Relaxed surfaces of BaMnO3 (P63/mmc)

Miller indices refer to the conventional cell with roughly a = 5.6 Å, c = 9.2 Å. A slab's termination, or an adsorbate's site, needn't be the most stable one. Unless it was free, the lattice is the bulk crystal's, which may come from another functional.

A (10-10) slab (12 Ba, 12 Mn and 36 O atoms), relaxed in r2SCAN+U with the first 20 atoms held:
60
Lattice="5.6471 0 0 0 9.2265 0 0 0 29.5514" pbc="T T F"
O 0 0 12.791
Ba 2.824 0 12.791
O 0 4.613 12.791
Ba 2.824 4.613 12.791
O 1.23 6.92 13.711
O 4.418 6.92 13.711
Ba 0 2.307 14.421
Mn 0 5.65 14.421
Mn 0 8.189 14.421
O 2.824 2.307 14.631
O 1.412 0 15.236
O 4.235 0 15.236
O 1.412 4.613 15.236
O 4.235 4.613 15.236
O 0 6.92 15.841
Mn 2.824 1.037 16.051
Mn 2.824 3.576 16.051
Ba 2.824 6.92 16.051
O 1.594 2.307 16.761
O 4.053 2.307 16.761
O 2.824 0.083 8.059
O 2.824 4.531 8.059
Ba 0 4.84 8.084
Ba 0 9 8.084
O 1.559 6.92 8.794
O 4.088 6.92 8.794
Mn 2.824 5.648 9.498
Mn 2.824 8.192 9.498
Ba 2.824 2.307 9.562
O 0 2.307 9.67
O 1.377 4.624 10.351
O 4.27 4.624 10.351
O 1.377 9.216 10.351
O 4.27 9.216 10.351
O 2.824 6.92 10.977
Mn 0 1.035 11.154
Mn 0 3.579 11.154
Ba 0 6.92 11.223
O 1.235 2.307 11.846
O 4.412 2.307 11.846
Ba 0 4.687 17.622
Ba 0 9.153 17.622
O 2.824 0.003 17.687
O 2.824 4.61 17.687
O 1.587 6.92 18.63
O 4.061 6.92 18.63
O 0 2.307 19.327
Ba 2.824 2.307 19.363
Mn 2.824 5.648 19.361
Mn 2.824 8.192 19.361
O 1.351 4.67 20.121
O 4.296 4.67 20.121
O 1.351 9.17 20.121
O 4.296 9.17 20.121
Mn 0 1.102 20.712
Mn 0 3.511 20.712
O 2.824 6.92 20.74
Ba 0 6.92 20.888
O 1.183 2.307 21.453
O 4.464 2.307 21.453

A (11-22) slab (20 Ba, 20 Mn and 60 O atoms), relaxed in r2SCAN+U with the first 32 atoms held:
100
Lattice="9.7811 0 0 0 10.8175 0 0 0 27.686" pbc="T T F"
Mn 6.521 0.102 12.175
Mn 8.151 5.511 12.175
O 8.861 3.786 12.561
O 5.811 9.195 12.561
Ba 0 0.987 12.717
O 4.891 0.987 12.717
O 0 6.395 12.717
Ba 4.891 6.395 12.717
O 3.97 3.596 12.872
O 0.92 9.005 12.872
Mn 3.26 1.871 13.258
Mn 1.63 7.28 13.258
O 2.445 0.25 13.921
O 7.336 0.25 13.921
O 1.841 2.954 13.921
Ba 6.521 2.954 13.921
O 2.445 5.658 13.921
O 7.336 5.658 13.921
O 3.05 8.363 13.921
Ba 8.151 8.363 13.921
Mn 3.26 4.037 14.583
Mn 1.63 9.446 14.583
O 3.97 2.312 14.969
O 0.92 7.721 14.969
Ba 0 4.921 15.125
O 4.891 4.921 15.125
O 0 10.33 15.125
Ba 4.891 10.33 15.125
O 8.861 2.122 15.28
O 5.811 7.531 15.28
Mn 8.151 0.397 15.666
Mn 6.521 5.806 15.666
O 4.745 3.979 7.975
O 0.146 9.388 7.975
O 0.895 1.138 8.122
O 3.995 6.547 8.122
Ba 0.104 3.863 8.176
Ba 4.786 9.272 8.176
Mn 3.388 4.801 8.599
Mn 1.503 10.21 8.599
Ba 8.244 0.364 9.14
O 3.124 0.494 9.086
O 7.54 3.098 9.112
O 2.4 3.24 9.127
Ba 6.427 5.773 9.14
O 1.767 5.902 9.086
O 7.132 8.506 9.112
O 2.491 8.649 9.127
Mn 1.738 1.584 9.747
Mn 3.152 6.993 9.747
Ba 4.935 2.407 10.219
Ba 9.737 7.816 10.219
O 0.066 2.453 10.344
O 3.944 5.275 10.251
O 4.824 7.862 10.344
O 0.946 10.684 10.251
O 8.868 5.081 10.41
O 5.803 10.489 10.41
Mn 8.165 3.311 10.822
Mn 6.507 8.72 10.822
O 2.509 1.735 11.511
O 7.36 1.697 11.486
O 6.73 4.417 11.466
O 2.382 7.144 11.511
O 7.311 7.106 11.486
O 7.942 9.826 11.466
Ba 1.619 4.425 11.569
Ba 3.271 9.833 11.569
Ba 1.52 1.513 16.282
O 6.707 1.456 16.35
O 7.339 4.192 16.319
Ba 3.37 6.922 16.282
O 7.965 6.865 16.35
O 7.333 9.601 16.319
O 2.401 4.151 16.351
O 2.489 9.559 16.351
Mn 8.098 2.556 17.067
Mn 6.573 7.965 17.067
O 8.817 0.804 17.392
O 5.855 6.213 17.392
Ba 4.9 3.47 17.451
Ba 9.772 8.879 17.451
O 9.755 3.574 17.568
O 4.917 8.982 17.568
O 3.902 0.773 17.674
O 0.989 6.181 17.674
Mn 1.582 4.286 18.127
Mn 3.309 9.695 18.127
O 7.202 2.797 18.616
O 3.161 5.339 18.637
O 7.47 8.206 18.616
O 1.729 10.748 18.637
Ba 8.12 5.392 18.744
Ba 6.552 10.801 18.744
O 2.398 2.754 18.834
O 2.493 8.163 18.834
Mn 2.94 1.072 19.148
Mn 1.951 6.48 19.148
O 0.998 5.068 19.791
O 3.892 10.476 19.791
